Relaxed structures from a DFT study of interstitial Mo in In4AsP3 (P-43m)

They can include metastable forms and reference structures, such as a clean host or a free molecule. Learned potentials proposed many of the starting structures, and made any amorphous part.

A periodic cell (As12In48MoP36, charge +3, atomic moments summing to 2.5 μB), relaxed in r2SCAN+rVV10:
97
Lattice="5.9341 11.8683 5.9341 5.9341 5.9341 -11.8683 -5.9341 11.8683 -5.9341" pbc="T T T"
In 1.495 19.316 -16.284
P -0.008 14.863 -14.856
In 1.515 16.32 -13.381
In 4.367 25.265 -13.383
As 5.925 11.912 -11.85
P 2.987 14.857 -11.863
As 0.001 17.806 -11.872
As 5.927 17.785 -11.859
P 2.96 20.794 -11.877
As 5.895 23.8 -11.842
In 4.448 10.315 -10.422
In 1.458 13.432 -10.415
In -1.509 16.32 -10.357
In 1.487 19.334 -10.385
In 4.477 22.18 -10.378
In 7.44 13.385 -10.314
In 4.419 16.309 -10.318
P 2.835 11.753 -9.037
P 2.982 5.965 -8.89
P 5.934 8.931 -8.889
P -2.968 11.887 -8.904
P 0.007 14.855 -8.887
P 2.951 17.832 -8.918
P 5.967 20.742 -8.889
P 3.103 23.628 -8.772
P 5.94 14.852 -8.724
In 4.232 13.176 -7.628
In 7.638 16.542 -7.638
In 7.46 10.396 -7.462
In 1.547 16.309 -7.453
In 4.413 19.293 -7.461
In 7.453 22.253 -7.46
In 4.449 7.465 -7.427
In 1.451 10.314 -7.424
In -1.514 13.395 -7.444
In 1.499 22.179 -7.397
In 4.483 25.304 -7.394
Mo 5.95 14.851 -5.955
P 8.877 20.748 -5.965
P 2.957 2.993 -5.948
P 2.986 8.931 -5.94
P -2.966 8.958 -5.914
As 0.022 11.91 -5.948
As 5.936 11.99 -5.942
P -2.987 14.834 -5.936
P 3.135 14.852 -5.938
P 8.717 14.854 -5.938
As 5.937 17.707 -5.939
As 0.01 17.787 -5.945
As 11.846 17.796 -5.924
P 2.984 20.739 -5.906
As 5.935 23.728 -5.939
In 1.525 7.453 -4.441
In -1.485 10.408 -4.418
In 4.413 10.398 -4.414
In 1.553 13.385 -4.43
In -1.505 16.274 -4.449
In 10.315 16.312 -4.423
In 7.46 19.297 -4.417
In 1.425 19.36 -4.433
In 4.414 22.251 -4.422
In 7.618 13.17 -4.239
In 4.24 16.52 -4.246
P 5.939 14.857 -3.143
P 0.031 3.029 -2.97
P -2.962 5.954 -2.974
P 2.97 5.954 -2.972
P 0.002 8.905 -2.99
P 5.93 8.926 -2.977
P -2.968 11.885 -2.97
P 2.957 11.87 -2.956
P 0.013 14.832 -2.983
P -2.95 17.801 -2.985
P 5.912 20.748 -3
P -0.042 20.819 -2.941
P 2.835 17.944 -2.835
In 4.426 13.398 -1.567
In 7.454 16.313 -1.552
In 1.525 4.478 -1.486
In 4.423 7.443 -1.515
In -1.505 7.464 -1.518
In 1.491 10.345 -1.51
In -1.513 13.373 -1.513
In 1.426 16.303 -1.465
In 1.511 22.262 -1.504
In 4.447 19.375 -1.442
P 2.952 8.899 0.011
As 5.97 11.931 -0.045
P 3 14.89 -0.046
As 5.954 17.802 -0.026
In 4.478 10.366 1.416
In 1.504 13.431 1.418
In 7.456 13.411 1.518
In 4.441 16.332 1.507
In 1.524 19.343 1.514
P 3.114 12.018 2.819
In 4.505 13.445 4.439

A periodic cell (As12In48MoP36, charge +2, atomic moments summing to 1.7 μB), relaxed in r2SCAN+rVV10:
97
Lattice="5.9341 11.8683 5.9341 5.9341 5.9341 -11.8683 -5.9341 11.8683 -5.9341" pbc="T T T"
In 1.482 19.292 -16.283
P 2.959 11.876 -14.835
P 2.959 17.795 -14.836
In 4.419 13.382 -13.372
In 1.503 16.302 -13.374
In 4.407 19.284 -13.365
In 4.34 25.274 -13.375
As -0.004 17.803 -11.866
P 2.949 20.785 -11.878
As 5.895 23.789 -11.872
As 5.936 11.908 -11.836
P 2.982 14.849 -11.849
As 5.914 17.763 -11.841
In 4.45 10.308 -10.421
In 1.456 13.414 -10.409
In -1.515 16.307 -10.359
In 1.486 19.33 -10.375
In 4.479 22.18 -10.397
In 7.435 25.258 -10.356
In 7.434 13.396 -10.286
In 4.435 16.27 -10.277
P 2.844 11.746 -9.032
P 2.968 5.942 -8.885
P 5.934 8.916 -8.884
P -0.009 14.839 -8.894
P 2.945 17.815 -8.911
P 5.947 20.734 -8.891
P 5.912 26.721 -8.92
P 3.102 23.62 -8.791
P 5.951 14.832 -8.683
In 4.198 13.196 -7.591
In 7.615 16.543 -7.626
In 7.443 10.403 -7.45
In 1.519 16.299 -7.456
In 4.406 19.287 -7.455
In 7.443 22.231 -7.456
In 4.435 7.455 -7.428
In 1.451 10.31 -7.422
In -1.52 13.376 -7.444
In 1.495 22.186 -7.405
In 4.472 25.285 -7.399
P 3.04 14.813 -5.964
Mo 5.939 14.819 -5.951
P 8.677 14.835 -5.954
As 5.953 17.728 -5.963
P 8.879 20.735 -5.957
P -2.974 8.919 -5.922
P 2.983 8.924 -5.927
As 0.008 11.887 -5.936
As 5.937 11.998 -5.942
P -2.995 14.815 -5.934
As -0.006 17.779 -5.941
As 11.829 17.766 -5.916
P 2.971 20.734 -5.913
As 5.928 23.709 -5.936
In 1.515 7.445 -4.436
In -1.499 10.377 -4.425
In 4.422 10.417 -4.422
In 1.53 13.374 -4.419
In -1.511 16.256 -4.446
In 10.27 16.269 -4.441
In 1.444 19.327 -4.431
In 7.448 19.284 -4.418
In 4.408 22.233 -4.422
In 4.293 16.414 -4.313
In 7.585 13.196 -4.209
P 5.953 14.818 -3.058
P 0.022 3.009 -2.963
P 2.966 5.942 -2.97
P -0.008 8.89 -2.977
P 5.921 8.923 -2.975
P -0.006 14.809 -2.966
P -2.953 17.786 -2.982
P 5.909 20.736 -2.99
P 2.954 23.735 -2.965
P 2.948 11.862 -2.945
P 2.884 17.868 -2.897
P -0.035 20.78 -2.944
In 1.515 4.466 -1.484
In 4.418 7.437 -1.514
In 1.482 10.334 -1.499
In 4.41 13.392 -1.542
In 1.435 16.296 -1.49
In 7.443 16.293 -1.527
In 4.433 19.332 -1.465
In 1.497 22.236 -1.501
P 2.944 8.881 0.015
As 5.953 11.908 -0.034
P 8.892 14.841 -0.002
P 2.971 14.875 -0.032
As 5.942 17.788 -0.01
In 4.48 10.334 1.424
In 1.493 13.413 1.433
In 7.443 13.391 1.518
In 4.424 16.311 1.511
P 3.112 11.988 2.817
In 4.491 13.418 4.439

A periodic cell (As12In48MoP36, charge +1, atomic moments summing to 0.9 μB), relaxed in r2SCAN+rVV10:
97
Lattice="5.9341 11.8683 5.9341 5.9341 5.9341 -11.8683 -5.9341 11.8683 -5.9341" pbc="T T T"
P 0.02 14.845 -14.845
In 1.565 16.294 -13.4
In 4.411 25.246 -13.382
In 4.362 19.433 -13.25
P 2.978 8.907 -11.879
P 2.965 14.83 -11.857
As 0.017 17.78 -11.902
As 5.918 17.824 -11.851
P 2.889 20.838 -11.83
In 4.442 10.367 -10.391
In 1.506 13.367 -10.369
In -1.514 16.295 -10.379
In 4.408 16.289 -10.365
In 1.465 19.303 -10.365
In 7.39 25.185 -10.36
In 7.418 13.332 -10.35
In 4.43 22.244 -10.337
P 0.008 8.923 -8.9
P 5.953 8.884 -8.931
P 2.962 11.85 -8.909
P -2.948 11.88 -8.903
P -0.011 14.818 -8.905
P 5.955 14.85 -8.917
P 2.974 17.838 -8.922
P 5.951 20.781 -8.902
P 2.971 23.753 -8.896
In 4.439 7.427 -7.467
In 7.382 10.391 -7.458
In 4.459 13.352 -7.495
In 1.485 16.337 -7.509
In 1.517 10.364 -7.412
In -1.489 13.365 -7.396
In 7.453 16.307 -7.444
In 4.434 19.329 -7.445
In 1.504 22.243 -7.445
In 7.465 22.251 -7.446
In 4.44 25.264 -7.444
P 3.047 14.927 -6.065
P 2.994 8.888 -5.957
As 0.019 5.971 -5.911
As -5.903 11.878 -5.907
As 5.911 11.881 -5.907
P -2.97 14.845 -5.946
P 8.903 14.839 -5.937
As 0.008 17.778 -5.921
As 5.954 17.828 -5.945
P 2.966 20.78 -5.943
As 5.938 23.738 -5.944
As 0.008 11.833 -5.818
In -1.718 10.176 -4.65
In 1.637 13.549 -4.573
In 1.489 7.541 -4.409
In 4.375 10.368 -4.421
In -4.341 13.355 -4.403
In 7.443 13.388 -4.425
In -1.512 16.264 -4.426
In 4.469 16.313 -4.443
In 10.366 16.298 -4.434
In 1.516 19.315 -4.447
In 7.456 19.332 -4.427
In 4.43 22.236 -4.438
P 0.011 2.971 -2.971
P -2.942 5.962 -2.969
P 2.953 5.959 -3.001
P 5.922 8.92 -2.972
P -0.053 9.098 -3.031
P -2.807 11.811 -2.982
P 2.853 11.899 -3.029
P 0.025 14.775 -2.984
P 5.92 14.83 -2.962
P -2.967 17.781 -2.966
P 2.957 17.771 -3.003
P 8.895 17.795 -2.978
P -0.017 20.754 -2.993
Mo 0.057 11.77 -2.921
In -1.491 7.539 -1.557
In 4.457 19.254 -1.574
In 1.45 22.267 -1.577
In 1.513 4.444 -1.526
In 4.467 7.393 -1.546
In 4.364 13.374 -1.542
In 1.522 16.27 -1.516
In 7.429 16.308 -1.502
In 1.648 10.273 -1.31
P 2.822 20.636 -0.168
As -0.013 5.965 -0.052
As 5.918 11.891 -0.03
P 8.898 14.84 -0.014
P 2.987 14.855 0.008
As -0.025 17.765 -0.037
P 3.059 8.811 0.065
In 4.455 10.402 1.52
In 1.535 13.405 1.507
In 7.445 13.385 1.494
In 4.449 16.318 1.51
P 2.98 11.883 2.973
In 4.455 13.385 4.44

A periodic cell (As6In24MoP18, charge +1, atomic moments summing to 0.9 μB), relaxed in r2SCAN+rVV10:
49
Lattice="-5.9341 -5.9341 5.9341 -5.9341 5.9341 5.9341 -5.9341 0 -11.8683" pbc="T T T"
In -7.418 1.504 -7.457
P -8.916 -2.951 -5.972
P -8.906 2.927 -5.962
As -5.914 0.029 -5.918
In -10.394 -4.425 -4.501
In -13.288 -1.563 -4.453
In -10.386 1.503 -4.451
In -7.482 -1.46 -4.446
P -8.921 0.032 -2.982
P -2.963 0.037 -3.007
P -11.918 2.955 -3.009
P -11.8 -2.98 -2.949
P -6.066 -2.936 -2.882
P -14.711 -0.149 -2.882
In -4.406 -1.385 -1.566
In -10.261 -1.526 -1.49
In -13.345 1.5 -1.48
In -7.482 1.532 -1.527
In -10.436 4.391 -1.51
P -8.719 -3.031 -0.067
As -11.818 -0.017 0.005
As -5.947 0.07 0.006
P -8.938 2.985 0.006
Mo -6.146 -2.801 0.199
In -13.338 -1.575 1.44
In -10.313 -4.35 1.475
In -1.539 -1.461 1.498
In -4.406 1.542 1.523
In -10.46 1.607 1.536
In -7.459 4.448 1.493
In -7.623 -1.179 1.688
P -5.874 -3.012 2.778
P -14.951 -0.162 2.804
P -11.854 -2.948 2.991
P -2.963 0.035 2.96
P -5.964 2.982 2.959
P -9.07 0.151 3.12
In -13.584 1.329 4.202
In -7.442 -4.341 4.341
In -4.436 -1.524 4.325
In -10.474 -1.448 4.541
In -7.462 1.591 4.494
In -4.461 4.398 4.456
As -5.994 -5.907 5.869
P -8.911 -2.933 5.917
As -5.931 -0.014 5.88
As -11.96 0.175 5.997
P -9.002 2.999 5.994
In -10.15 1.349 7.594

A periodic cell (As6In24MoP18, charge +3, atomic moments summing to 2.3 μB), relaxed in r2SCAN+rVV10:
49
Lattice="-5.9341 -5.9341 5.9341 -5.9341 5.9341 5.9341 -5.9341 0 -11.8683" pbc="T T T"
In -7.391 1.472 -7.453
In -10.341 4.408 -7.454
In -10.141 -1.492 -7.445
As -5.903 -0.035 -5.96
P -8.887 2.925 -6.001
P -8.835 -3.006 -5.927
In -13.32 4.407 -4.45
In -10.324 -4.429 -4.435
In -7.382 -1.53 -4.446
In -10.256 1.564 -4.375
In -13.334 -1.493 -4.29
P -11.832 -3.003 -2.969
P -8.891 -0.061 -3.009
P -2.993 -0.038 -3.034
P -11.865 2.926 -2.987
P -5.976 2.918 -3.027
P -14.831 0.016 -2.943
In -4.415 -1.526 -1.552
In -7.463 1.473 -1.556
In -10.345 -1.526 -1.532
In -13.317 1.475 -1.491
In -10.347 4.393 -1.53
P -8.909 -3.018 -0.056
As -5.879 0.027 -0.072
As -11.841 -0.067 0.002
As -17.736 -0.032 0.01
P -8.882 2.92 -0.028
In -7.442 -1.504 1.29
In -10.421 1.549 1.443
In -10.365 -4.436 1.471
In -13.409 -1.535 1.473
In -4.465 1.497 1.533
In -7.465 4.401 1.463
P -14.836 -0.037 2.94
P -2.901 0.023 2.89
P -5.921 3.005 2.927
P -5.965 -2.923 3.009
P -8.849 -0.086 2.98
P -11.861 2.934 2.984
In -7.428 -4.643 4.399
In -10.566 -1.495 4.376
Mo -7.451 -1.55 4.408
In -13.388 1.464 4.383
In -7.42 1.629 4.413
P -8.841 -2.943 5.85
As -5.926 -0.052 5.873
P -8.892 3.003 5.923
As -11.89 0.034 5.97
In -10.282 1.502 7.4

A periodic cell (As12In48MoP36, charge +3, atomic moments summing to 2.4 μB), relaxed in r2SCAN+rVV10:
97
Lattice="5.9341 11.8683 5.9341 5.9341 5.9341 -11.8683 -5.9341 11.8683 -5.9341" pbc="T T T"
In 1.512 19.329 -16.276
P 2.942 11.903 -14.801
P 0.009 14.845 -14.835
P 2.959 17.805 -14.829
In 1.511 16.3 -13.371
In 4.388 19.318 -13.372
In 4.387 25.274 -13.382
In 4.428 13.389 -13.339
P 2.974 8.912 -11.864
As 0.019 11.885 -11.857
As 5.933 11.875 -11.861
P -2.932 14.819 -11.851
P 2.977 14.861 -11.861
As 0.011 17.809 -11.871
P 2.956 20.79 -11.866
As 5.886 23.799 -11.837
In 4.435 10.367 -10.358
In 1.529 13.393 -10.357
In 7.434 13.383 -10.363
In -1.472 16.303 -10.361
In 4.436 16.321 -10.364
In 1.507 19.318 -10.369
In 4.407 22.234 -10.363
In 7.408 19.239 -10.297
P 3.009 5.972 -8.931
P 0.024 8.948 -8.932
P 5.944 8.929 -8.891
P -2.964 11.888 -8.904
P 2.978 11.872 -8.91
P 8.888 11.888 -8.896
P 0.005 14.834 -8.906
P 5.939 14.856 -8.915
P 2.972 17.823 -8.914
P 5.955 20.804 -8.92
P 2.978 23.732 -8.856
In 4.434 13.386 -7.48
In 1.499 16.316 -7.48
In 7.439 16.3 -7.46
In 4.419 19.338 -7.478
In 4.467 7.456 -7.44
In 1.515 10.399 -7.441
In 7.439 10.389 -7.431
In -1.507 13.394 -7.443
In 10.364 19.311 -7.406
In 1.503 22.2 -7.442
In 7.439 22.234 -7.414
In 4.468 25.245 -7.441
P 2.956 8.889 -5.964
P 2.931 14.816 -5.984
As 5.966 17.865 -5.981
P -2.994 8.948 -5.916
As -5.919 11.887 -5.92
As -0.007 11.88 -5.943
As 5.901 11.891 -5.922
P -2.971 14.835 -5.933
P 8.88 14.869 -5.91
As 0.013 17.788 -5.923
P 2.987 20.773 -5.926
In 4.447 16.284 -4.642
In 7.505 13.306 -4.451
In 4.427 10.333 -4.436
In -1.505 10.398 -4.423
In 1.493 13.383 -4.444
In -1.548 16.318 -4.438
In 10.394 16.3 -4.434
In 1.483 19.344 -4.444
In 7.453 19.332 -4.426
In 4.422 22.269 -4.438
In 1.596 7.495 -4.341
P 2.983 5.904 -2.953
P -0.028 8.888 -2.982
P 5.929 8.894 -2.97
P 2.926 11.834 -3.009
P -0.051 14.815 -3.008
P 0.02 2.95 -2.938
P 5.879 14.907 -2.937
P 3.024 17.755 -2.91
P 0.003 20.777 -2.944
In 1.507 4.435 -1.475
In 4.441 7.445 -1.495
In 1.498 10.331 -1.51
In 4.415 13.187 -1.515
In 1.287 16.28 -1.487
Mo 4.411 16.285 -1.519
In 7.622 16.313 -1.509
In 4.46 19.493 -1.479
In 1.5 22.273 -1.517
P 2.99 14.9 -0.058
P 2.965 8.894 -0.006
As 5.965 11.845 0.029
As 0.01 11.888 -0.037
As 5.91 17.78 -0.033
In 4.425 10.334 1.501
In 7.451 13.39 1.511
In 1.513 19.33 1.513
In 4.429 16.309 1.678
P 3.01 11.866 2.975

A periodic cell (As6In24MoP18, charge +4, net moment 2 μB), relaxed in HSE06:
49
Lattice="-5.9341 -5.9341 5.9341 -5.9341 5.9341 5.9341 -5.9341 0 -11.8683" pbc="T T T"
In -7.507 1.507 -7.438
As -5.898 0.075 -5.978
P -8.95 2.962 -5.95
As -11.87 -0.023 -5.896
P -8.819 -3.035 -5.828
In -10.62 -4.388 -4.4
In -7.446 -1.276 -4.417
In -10.381 1.511 -4.447
P -2.975 -0.01 -2.986
P -11.859 3.015 -3.031
P -11.977 -2.894 -2.913
P -8.946 0.075 -2.915
P -5.921 2.961 -2.923
In -13.374 1.516 -1.698
In -10.297 -1.575 -1.577
In -7.409 1.508 -1.478
In -4.323 -1.436 -1.409
In -10.441 4.33 -1.427
In -7.482 -4.39 -1.263
As -5.95 -0.023 0.009
As -0.051 -0.001 -0.034
P -8.83 3.017 -0.01
P -8.958 -2.891 0.098
As -11.922 0.084 0.062
In -13.366 -1.687 1.495
In -1.55 -1.48 1.48
Mo -13.406 1.505 1.53
In -10.154 1.519 1.516
In -4.442 1.508 1.512
In -10.372 -4.422 1.558
In -7.417 -1.478 1.565
In -7.398 4.443 1.555
P -14.787 0.111 2.913
P -11.975 2.894 2.881
P -5.956 -3.003 2.983
P -8.867 0 3.026
P -2.972 -0.009 2.968
P -5.919 2.965 2.983
In -4.535 -1.434 4.336
In -7.503 -4.409 4.436
In -10.363 -1.489 4.439
In -7.393 1.517 4.445
P -8.942 -2.967 5.938
P -8.893 2.93 5.936
As -11.848 -0.004 5.967
In -7.514 -1.488 7.412
In -10.376 1.537 7.446
P -8.951 0.001 8.881
In -10.379 -1.488 10.36

A periodic cell (As6In24MoP18, charge +3, net moment 3 μB), relaxed in HSE06:
49
Lattice="-5.9341 -5.9341 5.9341 -5.9341 5.9341 5.9341 -5.9341 0 -11.8683" pbc="T T T"
In -7.449 1.495 -7.447
P -8.943 -2.978 -5.959
P -8.943 2.912 -5.958
As -5.95 -0.028 -5.937
In -10.464 -4.431 -4.511
In -10.44 1.486 -4.479
In -7.519 -1.484 -4.421
P -2.871 0.122 -3.143
P -8.972 0.021 -3.012
P -11.969 2.94 -3.046
P -5.963 2.947 -2.969
P -11.852 -2.992 -2.944
P -14.746 -0.146 -2.863
P -6.015 -2.932 -2.806
In -4.275 -1.26 -1.711
In -7.514 1.469 -1.558
In -10.348 -1.475 -1.528
In -13.365 1.508 -1.48
In -10.467 4.356 -1.542
Mo -5.953 -2.961 -0.051
As -0.094 -0.021 -0.086
P -8.772 -2.941 -0.04
As -5.978 -0.09 -0.032
As -11.869 -0.012 0.029
P -8.952 2.95 -0.029
In -10.393 -4.374 1.428
In -13.394 -1.577 1.446
In -7.454 4.406 1.416
In -1.613 -1.483 1.48
In -4.45 1.467 1.504
In -10.455 1.577 1.533
In -7.644 -1.295 1.659
P -5.919 -2.936 2.765
P -15.006 -0.142 2.805
P -5.992 2.956 2.911
P -2.982 0.025 2.958
P -9.064 0.103 3.066
In -13.636 1.308 4.211
In -7.432 -4.349 4.354
In -10.428 -1.531 4.445
In -4.426 -1.479 4.374
In -7.504 1.562 4.44
In -4.488 4.354 4.437
P -8.947 -2.984 5.908
As -6.01 -0.025 5.876
As -11.908 0.121 5.894
P -9.128 2.987 5.912
In -7.419 -1.582 7.415
In -10.215 1.281 7.609

A periodic cell (As6In24MoP18, charge +2, net moment 2 μB), relaxed in HSE06:
49
Lattice="-5.9341 -5.9341 5.9341 -5.9341 5.9341 5.9341 -5.9341 0 -11.8683" pbc="T T T"
P -8.883 0.015 -8.877
In -7.492 1.565 -7.385
As -5.943 0.018 -5.952
P -8.901 -2.999 -5.937
As -11.857 0.021 -5.916
P -8.898 3.195 -5.938
In -10.305 1.566 -4.485
In -7.426 -1.506 -4.422
In -13.399 -1.446 -4.385
In -10.468 -4.246 -4.315
P -11.794 3.049 -3.057
P -5.93 -2.943 -2.967
P -8.917 0.015 -2.994
P -11.939 -2.887 -2.882
P -2.917 -0.017 -2.931
P -14.878 -0.012 -2.819
P -5.805 2.816 -2.834
In -7.43 -4.414 -1.55
In -13.267 1.697 -1.622
In -10.359 -1.467 -1.486
In -4.409 -1.52 -1.501
In -7.477 1.452 -1.461
In -10.336 4.487 -1.548
P -8.907 -2.976 -0.024
As -17.688 -0.015 -0.013
Mo -14.83 -0.028 -0.006
As -11.982 -0.015 0.009
As -5.934 -0.041 -0.001
P -8.955 2.964 -0.035
In -10.294 -4.489 1.492
In -7.458 -1.518 1.502
In -1.509 -1.466 1.484
In -10.418 1.527 1.501
In -4.39 1.453 1.458
In -7.486 4.434 1.451
In -13.148 -1.674 1.717
P -14.791 -0.012 2.82
P -6.062 2.817 2.832
P -8.952 -0.016 2.93
P -5.936 -2.942 2.966
In -4.653 4.258 4.218
In -7.383 -4.407 4.431
In -4.441 -1.503 4.42
In -7.506 1.445 4.441
In -10.314 -1.502 4.483
As -11.868 0.011 5.932
P -8.846 -2.97 5.967
P -8.893 2.956 5.958
In -10.372 1.518 7.484

A periodic cell (As6In24MoP18, charge +1, net moment 1 μB), relaxed in HSE06:
49
Lattice="-5.9341 -5.9341 5.9341 -5.9341 5.9341 5.9341 -5.9341 0 -11.8683" pbc="T T T"
P -8.894 -0.004 -8.889
In -7.474 1.518 -7.4
As -5.917 -0.006 -5.957
P -8.912 3.065 -5.952
P -8.905 -3.003 -5.942
As -11.892 -0.009 -5.903
In -10.325 1.518 -4.476
In -7.429 -1.519 -4.442
In -10.465 -4.257 -4.326
In -13.447 -1.444 -4.344
P -11.791 3.044 -3.059
P -5.922 -2.943 -2.972
P -8.905 -0.006 -2.99
P -11.941 -2.896 -2.887
P -2.927 -0.003 -2.933
P -5.851 2.875 -2.896
P -14.885 0.012 -2.778
In -7.427 -4.418 -1.555
In -13.24 1.691 -1.59
In -10.304 4.483 -1.569
In -10.354 -1.483 -1.482
In -4.409 -1.516 -1.501
In -7.463 1.47 -1.491
P -8.894 -2.98 -0.02
As -17.708 0.003 -0.008
Mo -14.83 -0.014 -0.013
As -11.918 0.02 -0.014
As -5.935 -0.026 -0.007
P -8.921 2.976 -0.035
In -10.31 -4.473 1.493
In -7.457 -1.51 1.501
In -1.501 -1.471 1.47
In -10.394 1.537 1.491
In -4.402 1.465 1.474
In -7.471 4.448 1.462
In -13.217 -1.641 1.604
P -14.797 0.021 2.834
P -8.944 -0.008 2.936
P -6.046 2.85 2.865
P -5.947 -2.939 2.972
In -4.61 4.238 4.306
In -4.443 -1.509 4.437
In -7.497 1.453 4.446
In -7.393 -4.402 4.451
In -10.339 -1.497 4.464
As -11.857 0.024 5.941
P -8.876 -2.957 5.966
P -8.903 2.953 5.959
In -10.358 1.515 7.514

A periodic cell (As6In24MoP18, charge -2, net moment 2 μB), relaxed in HSE06:
49
Lattice="-5.9341 -5.9341 5.9341 -5.9341 5.9341 5.9341 -5.9341 0 -11.8683" pbc="T T T"
In -10.287 -1.56 -7.434
In -7.436 1.424 -7.448
P -8.8 -3.062 -6.123
P -8.913 2.911 -6.025
As -11.799 -5.855 -5.877
As -6.009 -0.092 -5.869
As -11.837 -0.049 -5.946
In -10.378 1.548 -4.473
In -13.328 4.442 -4.46
In -4.441 1.41 -4.416
In -10.337 -4.257 -4.303
In -7.593 -1.486 -4.217
P -2.915 -0.014 -2.952
P -5.886 2.906 -2.972
P -11.826 2.996 -3.01
P -11.966 -2.919 -2.923
P -8.979 0.142 -2.892
In -13.36 1.461 -1.694
In -7.614 -4.228 -1.473
In -10.403 -1.463 -1.482
In -4.403 -1.534 -1.519
In -7.417 1.554 -1.481
In -10.343 4.474 -1.51
As -5.939 -0.027 -0.01
P -8.864 2.994 -0.017
P -8.997 -2.89 0.137
As -11.943 0.042 0.053
In -13.388 -1.672 1.492
In -10.215 1.466 1.492
In -4.42 1.499 1.485
In -7.41 4.442 1.49
In -7.393 -1.538 1.558
Mo -13.577 1.79 1.797
P -14.782 -0.158 2.886
P -2.965 -0.025 2.918
P -11.635 2.874 2.945
P -5.88 -3.001 2.951
P -8.833 -0.05 3.002
P -5.916 2.967 2.958
In -7.396 -4.436 4.42
In -10.413 -1.472 4.405
In -7.406 1.497 4.433
P -8.932 -2.98 5.87
As -11.961 0.066 5.85
P -8.851 2.956 5.934
In -7.484 -1.545 7.382
In -10.376 1.479 7.363
P -8.94 -0.055 8.803
In -10.369 -1.472 10.369

A periodic cell (As6In24MoP18, charge -4), relaxed in HSE06:
49
Lattice="-5.9341 -5.9341 5.9341 -5.9341 5.9341 5.9341 -5.9341 0 -11.8683" pbc="T T T"
P -8.935 0.107 -8.837
In -7.399 1.66 -7.465
In -10.373 4.383 -7.407
In -10.115 -1.392 -7.096
P -9.135 -3.589 -5.993
As -5.875 0.196 -5.955
P -8.936 2.968 -5.867
In -8.068 -1.012 -4.993
In -10.659 -4.834 -4.39
In -10.483 1.627 -4.294
P -5.863 -2.392 -4.099
P -11.831 -2.973 -3.084
P -14.808 -0.037 -2.864
P -8.957 0.224 -2.867
P -3.094 -0.016 -2.824
P -11.913 3.072 -2.772
In -9.405 -2.277 -2.319
In -4.732 -1.805 -1.608
In -6.894 -4.042 -1.448
In -7.415 1.606 -1.422
In -10.262 4.538 -1.404
In -13.144 1.297 -1.327
As -11.537 -0.472 -0.294
As -5.94 -0.007 0.011
P -8.759 -2.967 0.123
P -8.962 2.921 0.107
In -13.312 -1.41 1.428
In -10.611 1.252 1.456
In -4.504 1.514 1.529
In -10.308 -4.344 1.578
In -7.422 -1.446 1.632
In -7.588 4.454 1.608
In -1.68 -1.586 1.671
Mo -13.558 2.19 1.823
P -14.747 0.06 2.944
P -11.864 -2.895 3.013
P -6.008 2.973 3.008
P -8.96 0.055 3.055
P -5.868 -2.848 3.179
In -7.477 -4.405 4.418
In -10.384 -1.475 4.523
In -7.55 1.592 4.537
As -6.201 5.691 5.873
P -8.923 -2.973 5.98
As -5.999 0.096 5.992
As -11.901 -0.026 6.076
P -9.035 2.94 6.092
In -7.468 -1.48 7.448
In -10.422 1.478 7.64

A periodic cell (As6In24MoP18, charge +6), relaxed in HSE06:
49
Lattice="-5.9341 -5.9341 5.9341 -5.9341 5.9341 5.9341 -5.9341 0 -11.8683" pbc="T T T"
In -7.525 1.505 -7.442
As -5.907 0.096 -5.968
P -8.961 2.968 -5.962
As -11.89 -0.016 -5.884
P -8.775 -3.088 -5.784
In -10.377 1.503 -4.464
In -10.651 -4.391 -4.411
In -7.456 -1.25 -4.413
In -4.437 1.504 -4.352
P -2.949 0.006 -2.987
P -11.849 3.005 -3.033
P -11.986 -2.901 -2.913
P -8.952 0.083 -2.912
P -5.909 2.967 -2.909
In -13.407 1.523 -1.753
In -10.236 -1.65 -1.65
In -7.396 1.501 -1.481
In -4.215 -1.326 -1.302
In -10.545 4.232 -1.308
In -7.46 -4.386 -1.223
As -5.962 -0.014 0.025
As -0.046 -0.013 -0.043
P -8.816 3.009 -0.003
P -8.975 -2.904 0.098
As -11.967 0.107 0.093
In -13.386 -1.747 1.516
In -1.543 -1.481 1.487
Mo -13.373 1.49 1.503
In -10.11 1.521 1.539
In -4.442 1.531 1.504
In -7.429 -1.486 1.553
In -7.389 4.446 1.571
P -14.714 0.156 2.848
P -12.024 2.846 2.843
P -2.963 0.006 2.945
P -5.968 -3.007 2.963
P -8.865 -0.009 3.034
P -5.918 2.965 2.982
In -4.64 -1.322 4.226
In -7.489 -4.39 4.444
In -10.351 -1.487 4.444
In -7.389 1.53 4.441
P -8.942 -2.964 5.93
P -8.873 2.923 5.949
As -11.833 -0.018 5.969
In -7.525 -1.495 7.403
In -10.377 1.55 7.439
P -8.97 -0.011 8.873
In -10.388 -1.491 10.352

A periodic cell (As6In24MoP18, charge -3, net moment 1 μB), relaxed in HSE06:
49
Lattice="-5.9341 -5.9341 5.9341 -5.9341 5.9341 5.9341 -5.9341 0 -11.8683" pbc="T T T"
In -7.465 -1.502 -10.271
In -7.492 1.606 -7.509
In -10.384 -1.543 -7.411
As -5.906 0.154 -6.058
P -8.953 -3.108 -6.004
As -11.863 0.008 -5.899
P -8.929 2.977 -5.923
In -7.629 -1.158 -4.66
In -10.538 -4.542 -4.456
In -10.434 1.615 -4.38
In -4.443 1.469 -4.309
Mo -7.714 -3.776 -3.827
P -11.922 -2.951 -3.04
P -14.812 -0.017 -2.895
P -8.974 0.168 -2.94
P -11.86 3.056 -2.867
P -3.164 -0.12 -2.763
In -9.507 -2.301 -2.204
In -7.451 1.6 -1.502
In -10.241 4.55 -1.52
In -13.237 1.419 -1.411
In -4.738 -1.872 -1.289
In -6.943 -3.956 -1.189
As -11.633 -0.312 -0.291
As -6.015 0.042 0.042
P -8.923 2.983 0.016
P -8.926 -2.951 0.232
In -10.452 1.347 1.338
In -13.304 -1.431 1.397
In -4.497 1.53 1.513
In -7.525 -1.414 1.621
In -7.598 4.426 1.649
P -11.679 3.29 2.35
P -14.766 0.043 2.837
P -5.983 -2.973 2.99
P -11.89 -2.923 2.97
P -3.032 0.021 2.989
P -5.99 2.963 3.016
P -8.988 0.072 3.07
In -7.545 -4.456 4.38
In -4.441 4.406 4.436
In -10.434 -1.491 4.486
In -7.472 1.52 4.51
P -8.934 -2.968 5.943
As -6.053 5.866 5.861
As -11.934 -0.086 6.082
P -8.869 2.905 6.104
In -7.487 -1.487 7.431
In -10.382 1.428 7.531
